Relaxed structures: amorphous Al73Hf27 oxynitride with 46% N

A learned potential made each cell by melting and quenching, and DFT then relaxed it at 0 K.

A cell of the glass, with its volume free (Al32Hf11N26O31), relaxed in r2SCAN+rVV10:
100
Lattice="10.5083 0 0 0 10.5083 0 0 0 10.5083" pbc="T T T"
O 4.227 7.1 0.05
N 7.579 9.659 0.05
O 2.948 0.433 0.265
Hf 1.027 1.249 0.43
N 5.174 1.795 0.471
Al 3.652 3.128 0.575
Al 5.472 5.868 0.636
N 10.42 10.143 0.939
O 9.932 5.713 1.05
Hf 6.429 3.182 1.299
Al 9.966 3.794 1.334
N 6.81 6.916 1.305
O 4.995 9.419 1.282
Al 3.821 8.131 1.445
Al 6.646 8.728 1.374
Al 4.284 0.546 1.557
N 4.645 4.471 1.591
Hf 0.395 8.312 1.573
O 2.237 2.61 1.653
O 8.17 4.25 1.73
Hf 8.695 0.341 1.892
O 2.305 8.879 1.927
O 9.847 2.024 2.018
Al 8.292 6.085 1.981
N 7.28 1.74 2.656
O 9.229 7.552 2.684
O 7.386 9.51 2.772
O 1.173 7.053 3.046
N 4.015 7.211 3.004
N 0.029 4.075 3.131
Al 4.049 5.295 3.121
Al 1.607 3.103 3.278
N 4.322 0.945 3.377
Hf 8.525 3.155 3.64
Al 2.456 8.04 3.735
O 9.676 10.037 3.71
O 2.539 4.575 3.83
Al 5.914 1.643 3.922
O 8.45 5.469 3.85
Al 8.433 8.658 3.905
Hf 0.035 5.826 4.054
O 6.358 3.422 4.197
Al 5.138 7.296 4.462
O 6.866 7.694 4.493
N 1.543 1.768 4.559
Al 0.56 0.152 4.697
Al 3.103 0.629 4.72
N 2.088 9.517 4.84
N 4.76 5.536 4.874
Al 7.888 6.481 5.186
O 2.2 6.89 5.42
N 8.73 2.432 5.481
Al 3.018 5.298 5.472
Al 5.879 4.326 5.647
N 9.295 7.631 5.564
O 4.476 8.441 5.641
O 6.11 1.167 5.667
O 10.22 5.066 5.97
O 7.633 9.855 6.238
O 10.293 0.008 6.297
Al 1.969 2.527 6.295
O 7.161 5.425 6.286
Al 7.799 1.19 6.43
Al 2.579 8.44 6.391
N 3.294 1.197 6.624
Al 9.561 3.525 6.649
Al 9.203 9.179 6.564
N 2.628 4.172 6.761
Al 5.025 1.805 6.944
Hf 5.715 9.295 6.985
N 5.541 3.505 7.275
Hf 10.249 6.601 7.278
N 0.474 2.656 7.419
O 1.04 8.131 7.448
Al 10.331 0.993 7.792
Al 3.95 4.181 8.033
N 3.555 8.849 8.037
O 8.548 4.05 8.071
N 5.414 0.453 8.197
N 8.465 1.243 8.214
Hf 6.907 5.414 8.329
O 4.675 5.81 8.262
N 6.33 7.87 8.318
O 9.333 8.999 8.314
Hf 3.244 0.285 8.65
O 0.701 5.424 8.698
Al 1.288 3.702 8.784
Al 4.512 7.457 8.822
N 1.097 0.271 8.92
N 8.725 6.584 8.864
Al 0.529 9.046 8.948
Al 8.938 2.771 9.227
Al 7.915 8.282 9.245
N 3.004 3.31 9.395
Hf 6.76 0.818 9.675
Al 10.165 6.142 9.924
O 6.387 4.698 10.118
N 0.024 3.083 10.169
O 0.536 7.725 10.159
O 7.797 2.352 10.496

A cell of the glass, with its volume free (Al30Hf12N26O30), relaxed in r2SCAN+rVV10:
98
Lattice="10.4583 0 0 0 10.4583 0 0 0 10.4583" pbc="T T T"
O 4.068 2.507 0.064
O 1.913 9.949 0.085
Al 7.927 1.25 0.202
O 9.769 0.705 0.261
O 4.453 7.904 0.343
O 7.122 2.747 0.721
Al 5.417 3.308 0.842
O 1.967 6.969 0.835
Al 2.437 2.578 0.875
O 9.748 7.978 0.922
Al 8.142 7.04 0.998
N 7.535 10.153 1.043
Al 9.319 9.693 1.169
N 8.617 5.203 1.251
Al 0.074 4.57 1.584
O 1.87 3.894 1.812
Al 3.624 7.305 1.79
Al 1.836 10.115 1.848
O 1.932 1.37 2.162
O 9.869 3.07 2.359
Hf 0.7 7.565 2.351
O 4.882 3.154 2.549
O 0.114 9.814 2.495
O 3.658 5.692 2.58
N 7.563 7.672 2.568
N 2.541 8.682 2.725
Hf 6.799 9.484 2.777
N 0.631 5.682 3.112
O 5.042 7.89 3.105
Al 0.642 2.14 3.242
Hf 8.018 3.913 3.167
O 4.97 0.053 3.382
Al 2.222 4.708 3.404
N 7.227 2.099 3.617
Al 4.744 4.69 3.569
Al 5.424 1.799 3.733
Al 6.471 6.935 3.784
Al 3.949 9.076 3.825
N 6.444 5.116 3.994
O 10.16 7.885 4.14
Al 9.995 9.682 4.315
O 1.469 3.243 4.361
N 8.145 9.833 4.395
N 10.244 1.213 4.605
Al 8.287 1.154 4.733
N 9.006 4.411 4.959
N 3.519 4.535 4.963
Hf 10.322 6.143 5.079
N 4.565 2.07 5.307
N 6.624 7.53 5.528
Al 2.767 2.722 5.554
N 3.726 8.809 5.647
Al 9.789 2.944 5.716
O 2.319 0.997 5.928
O 1.657 6.7 5.904
O 0.5 9.413 5.925
Al 7.429 9.149 5.972
Al 2.011 8.412 6.204
Al 4.872 3.706 6.256
Hf 7.278 5.398 6.255
Al 0.655 0.862 6.402
N 8.537 1.791 6.444
Hf 4.25 0.285 6.472
O 9.019 6.53 6.535
Al 5.063 7.632 6.465
N 6.243 0.03 6.598
O 6.477 3.422 6.847
O 0.538 2.718 6.973
N 5.091 5.776 6.979
Al 6.865 1.692 7.147
Hf 2.971 5.382 7.061
N 3.417 3.341 7.417
N 8.383 8.907 7.561
Al 10.296 9.042 7.762
O 1.113 5.034 7.933
O 1.8 8.706 7.943
N 0.068 0.359 8.127
Al 9.081 1.494 8.159
N 5.19 8.417 8.189
Al 8.493 7.13 8.291
N 7.521 5.52 8.352
O 3.783 0.49 8.451
Al 3.317 2.189 8.849
Al 0.573 3.545 8.76
N 3.212 6.593 8.789
O 10.186 7.518 8.755
N 7.409 1.096 8.907
Hf 6.908 9.446 8.873
O 9.304 3.049 9.078
Hf 5.558 6.427 9.122
Hf 3.445 8.717 9.239
Hf 1.246 6.416 9.466
Al 0.829 0.683 9.727
N 1.652 2.309 9.681
N 7.327 7.601 9.848
Hf 7.928 4.347 9.988
O 0.389 4.776 10.276
O 5.806 4.8 10.434

A cell of the glass, with its volume free (Al32Hf11N26O31), relaxed in r2SCAN+rVV10:
100
Lattice="10.4872 0 0 0 10.4872 0 0 0 10.4872" pbc="T T T"
Al 9.005 8.531 0.002
N 7.869 5.053 0.092
Al 4.063 8.71 0.056
O 2.801 2.824 0.232
Hf 9.213 1.352 0.332
Al 6.254 4.103 0.325
Hf 5.552 0.637 0.449
Al 1.492 7.089 0.716
O 5.751 8.809 0.654
Hf 1.392 10.072 1.046
N 2.801 8.208 1.241
O 7.448 0.727 1.267
Hf 9.404 4.907 1.498
O 6.148 6.527 1.503
N 9.476 2.943 1.701
O 9.994 0.081 1.784
O 0.396 6.29 1.814
N 8.443 8.168 1.785
Al 3.035 2.304 1.91
O 5.982 4.145 2.072
Al 6.448 8.088 2.263
O 2.143 0.81 2.402
N 4.724 1.534 2.371
O 2.562 3.805 2.574
Hf 8.296 10.092 2.735
O 0.886 8.67 2.842
Al 6.65 5.589 2.953
Al 9.986 7.531 3.074
Al 2.614 8.198 3.08
O 6.272 9.678 3.086
Al 5.512 2.97 3.272
N 8.476 5.305 3.253
Al 4.832 0.09 3.621
Hf 9.242 2.69 3.749
O 3.209 6.644 3.716
Al 2.962 4.888 3.788
N 6.183 7.098 3.973
O 7.048 2.8 4.103
Al 1.84 0.621 4.187
N 0.554 1.948 4.211
N 3.493 9.426 4.18
O 4.6 4.141 4.337
O 8.85 8.622 4.395
N 8.581 0.739 4.47
O 0.108 6.571 4.579
Al 9.198 5.481 4.918
O 5.429 0.9 5.114
Al 7.084 1.46 5.238
Hf 4.569 7.705 5.233
Al 7.359 7.841 5.241
O 0.921 9.989 5.318
O 2.818 1.683 5.366
Al 9.615 10.002 5.386
N 9.651 3.828 5.544
N 2.135 4.691 5.466
Hf 1.055 2.843 5.864
Al 1.302 6.344 5.898
O 8.26 6.536 6.025
O 2.499 7.642 6.191
Hf 4.06 4.329 6.318
N 6.092 8.616 6.33
Al 4.197 1.237 6.372
Al 2.172 9.362 6.449
O 4.689 6.164 6.742
O 7.472 2.05 6.828
O 9.069 9.828 7.033
Al 8.919 3.017 7.062
N 3.661 10.201 7.224
O 10.298 1.842 7.327
N 4.903 2.668 7.333
N 0.292 6.507 7.585
Al 8.883 6.416 7.673
O 8.539 4.65 7.833
Al 5.19 9.355 7.761
N 2.922 4.732 8.121
N 1.254 9.581 8.078
Al 10.247 0.223 8.334
O 2.38 2.062 8.337
Al 7.832 9.485 8.308
Al 6.549 1.862 8.377
Al 4.024 6.192 8.521
N 6.28 0.016 8.7
Al 2.6 0.289 8.727
Al 1.269 5.287 8.673
Al 0.907 7.923 8.659
N 8.095 7.608 8.942
O 4.637 7.88 8.97
O 8.343 2.428 9.16
Hf 4.033 3.274 9.154
Al 8.907 4.084 9.424
O 2.097 6.725 9.525
N 5.191 5.205 9.629
N 8.962 10.116 9.593
Al 1.316 2.627 9.734
N 0.252 4.158 9.692
N 0.682 0.965 10.053
N 5.787 2.477 10.057
Hf 6.498 6.755 10.059
N 3.53 10.451 10.305
O 0.295 8.202 10.387

A cell of the glass, with its volume free (Al30Hf12N26O30), relaxed in r2SCAN+rVV10:
98
Lattice="10.3496 0 0 0 10.3496 0 0 0 10.3496" pbc="T T T"
N 1.241 9.584 -0.001
Al 7.818 8.338 0.075
Al 3.197 2.267 0.211
O 1.442 2.425 0.213
O 10.311 5.47 0.185
O 6.878 6.89 0.165
Al 7.424 1.032 0.433
Al 8.942 4.336 0.366
O 6.719 9.697 0.535
O 3.412 4.108 0.591
Hf 0.782 7.489 0.749
O 9.145 7.998 1.114
Hf 2.771 9.906 1.408
O 9.281 1.022 1.49
N 5.979 4.257 1.602
N 4.563 6.44 1.559
Al 6.382 6.103 1.655
N 3.653 1.611 1.86
Al 4.231 4.692 2.014
N 6.917 1.597 2.137
N 8.925 3.935 2.19
N 2.18 7.99 2.191
Al 5.224 1.304 2.639
Al 9.798 2.376 2.596
Al 7.196 3.404 2.668
Al 3.955 7.636 2.724
O 1.557 0.539 2.78
O 0.075 6.602 2.827
O 4.458 9.379 2.757
Al 8.057 0.305 2.962
O 0.928 3.206 3.142
O 7.4 6.553 3.058
Al 8.909 7.605 3.06
O 9.323 9.333 3.179
O 3.523 4.008 3.428
Al 0.088 4.849 3.495
Hf 2.669 2.13 3.654
Al 1.681 7.227 3.897
N 6.932 9.839 4.143
N 9.066 1.458 4.166
Hf 0.405 10.277 4.234
N 3.762 6.796 4.307
N 4.599 1.365 4.388
Al 5.173 9.847 4.361
O 1.519 5.517 4.468
N 6.968 3.669 4.568
Al 3.183 5.106 4.794
N 9.485 4.665 5.044
O 8.881 7.394 4.963
N 1.257 8.62 5.089
Al 8.722 3.026 5.167
Hf 7.647 5.779 5.177
Al 7.868 0.314 5.447
N 1.496 1.207 5.552
Hf 5.599 2.673 5.713
N 4.413 9.142 5.829
Al 4.54 7.337 5.872
N 3.793 3.857 6.074
Al 10.062 8.12 6.092
Al 2.618 9.754 6.172
N 6.005 6.312 6.497
N 9.239 9.84 6.503
N 6.672 1.084 6.668
Al 10.301 1.103 6.818
N 9.174 2.525 6.845
Al 10.183 5.027 6.76
O 3.392 6.421 6.973
Al 5.12 0.026 7.054
O 0.396 6.781 7.072
Hf 2.543 2.596 7.195
O 8.466 5.531 7.17
Al 4.683 5.103 7.264
N 3.469 0.692 7.396
O 5.954 3.686 7.618
N 1.179 4.171 7.744
O 2.121 8.804 7.684
Al 1.98 7.034 7.865
Al 7.868 9.781 7.98
O 1.012 1.03 8.249
Hf 7.868 2.608 8.341
O 5.999 9.527 8.331
Hf 7.106 6.234 8.434
O 8.124 8.11 8.667
Al 2.378 10.178 8.777
O 3.551 3.036 8.908
O 4.954 5.715 9.025
N 8.464 0.644 9.216
N 7.479 4.484 9.548
O 9.47 2.945 9.739
Hf 1.505 4.445 9.688
N 2.175 6.525 9.663
O 6.177 1.905 9.803
Hf 5.528 3.819 9.881
Al 5.207 9.823 9.867
O 3.656 0.517 9.993
Hf 10.346 1.018 10.074
Al 3.945 6.794 10.194
O 4.12 8.538 10.262

A cell of the glass, with its volume free (Al32Hf11N26O31), relaxed in r2SCAN+rVV10:
100
Lattice="10.4703 0 0 0 10.4703 0 0 0 10.4703" pbc="T T T"
O 7.161 3.574 0.025
N 4.562 5.169 0.027
Al 0.31 1.949 0.238
O 5.736 7.464 0.168
O 4.661 2.153 0.265
Hf 3.083 3.676 0.67
N 2.954 8.022 0.781
O 2.076 1.915 0.899
Al 4.256 6.799 1.039
Al 6.207 2.548 1.064
O 5.405 10.14 1.148
N 1.594 5.174 1.208
O 7.826 9.306 1.205
Hf 3.327 0.002 1.277
O 10.134 7.66 1.343
Al 8.815 0.388 1.496
Al 1.354 8.012 1.659
O 7.448 1.516 1.771
O 10.141 1.67 1.896
O 7.262 6.018 1.858
O 1.412 9.81 1.926
Hf 8.508 7.61 2.434
O 3.252 3.852 2.605
N 5.918 3.457 2.744
N 4.338 6.316 2.832
O 4.01 1.365 2.866
Al 5.896 9.842 2.872
Al 5.945 5.307 3.014
Hf 2.086 5.427 3.047
N 4.073 9.403 3.133
O 9.293 10.017 3.085
Al 7.29 2.384 3.386
O 8.732 3.374 3.545
N 1.745 7.54 3.523
Al 0.658 9.805 3.535
Al 4.34 2.93 3.57
O 6.806 8.442 3.624
Hf 0.149 2.256 3.711
Al 3.623 7.788 3.741
O 6.766 0.679 3.997
N 9.357 6.586 3.983
Al 3.456 0.28 4.145
N 0.794 4.147 4.138
N 1.634 0.761 4.395
Al 9.406 4.796 4.396
O 6.395 5.681 4.66
Al 6.169 7.409 4.925
Al 8.719 10.272 4.897
Hf 0.343 7.324 5.176
N 10.359 9.272 5.167
N 9.523 1.479 5.308
N 3.669 3.146 5.264
N 4.391 7.763 5.512
Al 1.966 3.981 5.579
N 4.464 0.328 5.765
Al 6.256 0.891 5.754
Al 0.553 0.36 6.006
N 6.587 2.724 6.035
N 8.927 4.519 6.119
N 2.005 5.752 6.09
Al 3.126 1.576 6.333
Al 8.503 2.753 6.268
O 7.26 7.309 6.332
N 7.581 10.238 6.432
Al 3.732 6.333 6.473
O 1.537 2.614 6.651
Al 4.923 3.383 6.663
Hf 7.207 5.304 6.742
O 2.203 10.452 6.949
Hf 4.039 9.199 7.06
O 0.134 7.454 7.196
N 4.906 5.138 7.297
Al 7.301 8.687 7.355
O 10.327 0.122 7.65
Al 1.379 6.281 7.82
N 3.923 2.296 7.916
O 8.573 2.481 8.069
O 5.671 8.801 8.076
N 3.09 7.197 8.173
Al 2.154 2.887 8.291
Hf 8.553 0.48 8.429
Al 1.445 0.054 8.603
N 7.758 5.373 8.735
Al 3.847 5.448 8.826
Al 10.011 8.006 8.821
N 8.311 8.799 8.897
N 2.164 4.539 9.027
O 1.188 1.706 9.131
O 6.424 0.647 9.188
Al 4.672 1.197 9.196
Al 8.485 3.747 9.289
O 0.228 6.402 9.295
O 0.999 8.968 9.341
N 3.42 10.184 9.369
Al 2.71 8.416 9.547
Hf 6.503 9.238 10.136
O 10.045 3.621 10.179
Al 0.686 5.006 10.164
O 9.41 0.743 10.27
Hf 6.626 5.58 10.379

A cell of the glass, with its volume free (Al30Hf12N26O30), relaxed in r2SCAN+rVV10:
98
Lattice="10.4182 0 0 0 10.4182 0 0 0 10.4182" pbc="T T T"
N 6.418 0.604 0.169
Al 3.957 4.614 0.165
O 7.183 7.889 0.165
Al 2.081 9.216 0.17
N 2.106 4.295 0.275
N 5.016 6.176 0.397
O 10.053 7.836 0.463
Al 5.623 2.48 0.629
O 7.152 3.409 0.596
Al 4.656 0.081 0.685
N 9.643 2.22 0.658
Hf 1.258 2.224 0.773
N 2.444 7.639 0.923
Al 8.115 1.201 1.042
O 9.575 5.28 1.049
Hf 1.146 6.096 1.044
O 1.702 0.184 1.285
Al 6.747 9.171 1.371
O 4.337 1.591 1.488
Al 4.12 7.496 1.509
Hf 8.588 6.986 1.568
O 8.342 9.998 1.665
O 4.699 3.978 1.776
N 4.928 9.164 1.877
Al 5.657 5.457 2.038
Hf 8.675 3.805 2.087
O 7.524 2.019 2.583
N 7.38 5.396 2.685
Al 3.853 2.765 2.753
O 7.188 8.152 2.819
N 2.055 2.401 2.896
N 1.31 5.54 2.995
O 4.616 6.568 2.971
Al 1.784 0.5 3.05
N 9.577 7.503 3.327
Hf 9.054 9.452 3.515
Al 4.784 9.551 3.734
O 9.784 3.431 3.757
Al 1.345 3.899 3.8
N 0.239 0.147 3.909
Al 6.477 1.752 3.933
O 6.302 0.009 4.159
N 3.264 0.119 4.181
N 4.917 2.538 4.221
O 2.716 7.896 4.227
Hf 7.101 6.761 4.339
Hf 0.804 6.978 4.424
Al 4.042 6.769 4.753
N 3.128 4.216 4.862
O 5.169 8.336 5.12
Al 4.926 4.123 5.181
N 5.578 5.796 5.197
Hf 2.944 1.986 5.313
Al 2.483 9.334 5.395
O 7.367 1.813 5.478
Al 9.791 2.889 5.502
O 1.118 3.141 5.542
N 8.648 9.539 5.548
Al 7.139 0.067 5.782
Al 0.022 10.323 5.777
N 0.853 8.61 5.962
N 0.544 5.859 6.208
N 7.888 6.682 6.237
O 1.737 0.537 6.287
O 8.648 3.978 6.325
Al 2.17 4.914 6.251
O 3.083 6.53 6.409
O 9.789 1.435 6.645
Al 7.272 2.968 6.798
N 5.691 3.891 6.895
Al 8.193 8.369 6.882
Al 6.347 5.753 6.987
Al 5.118 8.59 6.976
O 3.414 9.107 7.033
O 3.814 1.735 7.172
N 6.608 9.694 7.383
Hf 1.583 7.532 7.494
Hf 9.343 5.645 7.577
O 2.712 4.176 7.808
Al 4.292 3.275 7.917
O 5.514 7.152 7.943
O 9.316 7.79 8.119
Hf 2.478 0.374 8.214
N 7.577 2.219 8.447
O 10.144 3.874 8.468
Hf 9.75 1.899 8.697
N 7.358 5.419 8.705
Al 7.15 0.412 8.831
O 0.865 6.089 8.897
N 1.219 9.211 8.93
Al 1.378 4.342 8.979
N 1.392 1.814 9.192
O 8.895 10.346 9.207
Al 6.847 3.769 9.279
Al 9.893 8.835 9.424
Al 6.271 6.701 9.545
N 4.95 3.388 9.592
O 3.589 10.072 9.82
